Relaxed structures: Ag(001) on C-ended WC(0001) (tungsten carbide structure)

The metal film is strained to fit the substrate, and the learned potential PET-MAD placed it. DFT then relaxed the substrate's upper half and the film's two nearest planes, with the rest of the film rigid.

The strained film alone (44 Ag atoms), relaxed in r2SCAN+rVV10:
44
Lattice="-8.7201 0 0 2.9067 -10.0691 0 0 0 26.056" pbc="T T F"
Ag -4.452 -7.624 13.986
Ag 1.558 -7.463 13.988
Ag 0.336 -5.05 13.981
Ag -7.297 -2.547 13.967
Ag -6.256 -0.026 13.989
Ag -5.384 -4.868 14.233
Ag -0.506 -0.145 14.237
Ag -0.489 -9.479 14.273
Ag -2.513 -5.553 14.268
Ag -1.505 -2.879 14.268
Ag -4.363 -2.125 14.266
Ag -1.499 -7.516 16.173
Ag -3.382 -3.823 16.31
Ag -2.504 -1.157 16.3
Ag -4.831 -9.272 16.35
Ag 1.145 -8.527 16.429
Ag -4.141 -6.518 16.429
Ag -6.877 -5.772 16.356
Ag -0.767 -4.744 16.424
Ag -6.014 -3.006 16.395
Ag 0.133 -1.971 16.392
Ag -5.119 -0.227 16.425
Ag -0.57 -9.351 18.484
Ag -3.213 -8.436 18.484
Ag -5.855 -7.52 18.484
Ag 0.222 -6.605 18.484
Ag -2.42 -5.69 18.484
Ag -5.063 -4.774 18.484
Ag 1.015 -3.859 18.484
Ag -1.627 -2.944 18.484
Ag -4.27 -2.028 18.484
Ag -6.912 -1.113 18.484
Ag -0.835 -0.197 18.484
Ag -4.93 -9.351 20.521
Ag 1.147 -8.436 20.521
Ag -1.495 -7.52 20.521
Ag -4.138 -6.605 20.521
Ag -6.78 -5.69 20.521
Ag -0.702 -4.774 20.521
Ag -3.345 -3.859 20.521
Ag -5.987 -2.944 20.521
Ag 0.09 -2.028 20.521
Ag -2.552 -1.113 20.521
Ag -5.195 -0.197 20.521

The substrate's slab alone (36 C and 36 W atoms), relaxed in r2SCAN+rVV10:
72
Lattice="-8.7201 0 0 2.9067 -10.0691 0 0 0 26.056" pbc="T T F"
W -4.36 -7.552 5.5
W -1.453 -7.552 5.5
W 1.453 -7.552 5.5
W -5.814 -5.035 5.5
W -2.907 -5.035 5.5
W 0 -5.035 5.5
W -7.267 -2.518 5.5
W -4.36 -2.518 5.5
W -1.454 -2.518 5.5
W -5.814 -0.001 5.5
W -2.907 -0.001 5.5
W 0 -0.001 5.5
C -5.814 -8.391 6.859
C -2.907 -8.391 6.859
C 0 -8.391 6.859
C -4.36 -5.874 6.859
C -1.454 -5.874 6.859
C 1.453 -5.874 6.859
C -5.814 -3.357 6.859
C -2.907 -3.357 6.859
C 0 -3.357 6.859
C -7.267 -0.839 6.859
C -4.36 -0.839 6.859
C -1.454 -0.839 6.859
W -4.36 -7.552 8.296
W -1.453 -7.552 8.296
W 1.453 -7.552 8.296
W -5.813 -5.035 8.296
W -2.907 -5.035 8.296
W 0 -5.035 8.296
W -7.267 -2.517 8.296
W -4.36 -2.517 8.296
W -1.453 -2.517 8.296
W -5.813 0 8.296
W -2.907 0 8.296
W 0 0 8.296
C -5.813 -8.392 9.667
C -2.907 -8.392 9.667
C 0 -8.392 9.667
C -4.36 -5.875 9.667
C -1.453 -5.875 9.667
C 1.454 -5.875 9.667
C -5.813 -3.357 9.667
C -2.906 -3.357 9.667
C 0 -3.357 9.667
C -7.266 -0.84 9.667
C -4.36 -0.84 9.667
C -1.453 -0.84 9.667
W -4.362 -7.551 11.187
W -1.455 -7.551 11.187
W 1.452 -7.551 11.187
W -5.815 -5.034 11.187
W -2.908 -5.034 11.187
W -0.002 -5.034 11.187
W -7.268 -2.517 11.187
W -4.362 -2.517 11.187
W -1.455 -2.517 11.187
W -5.815 0.001 11.187
W -2.908 0.001 11.187
W -0.002 0.001 11.187
C -5.817 -8.387 12.274
C -2.91 -8.387 12.274
C -0.003 -8.387 12.274
C -4.364 -5.87 12.274
C -1.457 -5.87 12.274
C 1.45 -5.87 12.274
C -5.817 -3.352 12.274
C -2.91 -3.352 12.274
C -0.003 -3.352 12.274
C -7.27 -0.835 12.274
C -4.364 -0.835 12.274
C -1.457 -0.835 12.274

The strained film alone (44 Ag atoms), relaxed in r2SCAN+rVV10:
44
Lattice="-8.7201 0 0 2.9067 -10.0691 0 0 0 26.056" pbc="T T F"
Ag -0.522 -9.297 14.472
Ag -3.164 -8.382 14.472
Ag -5.807 -7.466 14.472
Ag 0.271 -6.551 14.472
Ag -2.371 -5.636 14.472
Ag -5.014 -4.72 14.472
Ag 1.064 -3.805 14.472
Ag -1.579 -2.889 14.472
Ag -4.221 -1.974 14.472
Ag -6.864 -1.059 14.472
Ag -0.786 -0.143 14.472
Ag -4.881 -9.297 16.548
Ag 1.196 -8.381 16.548
Ag -1.446 -7.466 16.548
Ag -4.089 -6.551 16.548
Ag -6.731 -5.635 16.548
Ag -0.653 -4.72 16.548
Ag -3.296 -3.804 16.548
Ag -5.938 -2.889 16.548
Ag 0.139 -1.974 16.548
Ag -2.503 -1.058 16.548
Ag -5.146 -0.143 16.548
Ag -0.52 -9.296 18.663
Ag -3.162 -8.38 18.663
Ag -5.805 -7.465 18.663
Ag 0.273 -6.55 18.663
Ag -2.37 -5.634 18.663
Ag -5.012 -4.719 18.663
Ag 1.065 -3.803 18.663
Ag -1.577 -2.888 18.663
Ag -4.219 -1.973 18.663
Ag -6.862 -1.057 18.663
Ag -0.784 -0.142 18.663
Ag -4.88 -9.296 20.701
Ag 1.198 -8.38 20.701
Ag -1.445 -7.465 20.701
Ag -4.087 -6.55 20.701
Ag -6.73 -5.634 20.701
Ag -0.652 -4.719 20.701
Ag -3.295 -3.803 20.701
Ag -5.937 -2.888 20.701
Ag 0.141 -1.973 20.701
Ag -2.502 -1.057 20.701
Ag -5.144 -0.142 20.701
